Relaxed surfaces of Hf3SiTcGe7F32 (Pm)

Miller indices refer to the conventional cell with roughly a = 9.5 Å, b = 7.2 Å, c = 9.8 Å, beta = 106.3°. A slab's termination, or an adsorbate's site, needn't be the most stable one. Unless it was free, the lattice is the bulk crystal's, which may come from another functional.

A (101) slab (64 F, 14 Ge, 6 Hf, 2 Si and 2 Tc atoms, net moment 10 μB), relaxed in r2SCAN+rVV10 with the first 32 atoms held:
88
Lattice="7.1941 0 0 0 15.565 0 0 0 26.1807" pbc="T T F"
Si 3.597 4.057 11.148
Tc 0 7.883 11.061
F 3.597 10.612 11.154
F 0 2.992 11.254
Hf 0 11.938 11.27
F 3.597 2.374 11.536
F 3.597 13.161 11.462
F 0 5.572 11.558
F 0 10.034 11.757
F 2.402 4.335 12.312
F 4.792 4.335 12.312
F 1.364 12.337 12.686
F 5.83 12.337 12.686
Ge 0 4.312 12.89
Ge 3.597 12.098 12.932
Ge 3.597 8.277 13.249
Ge 0 0.432 13.34
F 1.369 8.243 13.418
F 5.825 8.243 13.418
F 2.158 0.348 13.581
F 5.037 0.348 13.581
F 3.597 13.838 13.982
F 0 6.185 14.089
F 3.597 7.026 14.573
F 0 10.157 14.627
F 0 1.729 14.663
F 3.597 2.13 14.681
F 3.597 9.481 14.815
F 0 14.795 14.761
Hf 0 8.017 14.918
Hf 3.597 0.045 14.959
Ge 3.597 4.012 15.217
Ge 3.597 0.098 7.536
Ge 0 7.889 7.655
F 1.469 0.1 7.831
F 5.725 0.1 7.831
F 2.101 7.754 7.961
F 5.093 7.754 7.961
F 3.597 5.643 8.306
F 0 13.545 8.497
F 0 1.973 8.886
F 3.597 14.47 8.948
F 3.597 1.332 9.039
F 0 6.615 9.032
F 0 9.119 9.044
F 3.597 9.493 8.968
Hf 3.597 7.318 9.217
Hf 0 15.333 9.18
Ge 3.597 11.308 9.429
Ge 0 3.721 9.494
F 2.375 3.787 10.021
F 4.819 3.787 10.021
F 1.457 11.583 10.01
F 5.737 11.583 10.01
F 1.475 0.403 10.44
F 5.719 0.403 10.44
Ge 3.597 0.347 10.739
F 2.196 7.819 10.654
F 4.998 7.819 10.654
F 3.597 5.732 10.82
F 0 13.946 10.934
Ge 0 11.998 14.933
F 1.433 4.081 15.687
F 5.761 4.081 15.687
F 2.384 12.02 15.7
F 4.811 12.02 15.7
F 1.488 8.617 16.13
F 5.706 8.617 16.13
F 2.186 0.554 16.326
F 5.008 0.554 16.326
F 0 6.516 16.52
Ge 3.597 8.616 16.51
F 3.597 13.968 16.481
Tc 0 0.585 16.656
Si 3.597 12.286 16.844
F 0 11.351 16.933
Hf 0 4.528 16.999
F 3.597 3.392 17.144
F 3.597 10.599 17.237
F 3.597 5.922 17.333
F 0 13.924 17.423
F 0 2.628 17.614
F 2.388 12.534 18.017
F 4.806 12.534 18.017
F 1.426 4.855 18.362
F 5.768 4.855 18.362
Ge 0 12.422 18.427
Ge 3.597 4.668 18.606
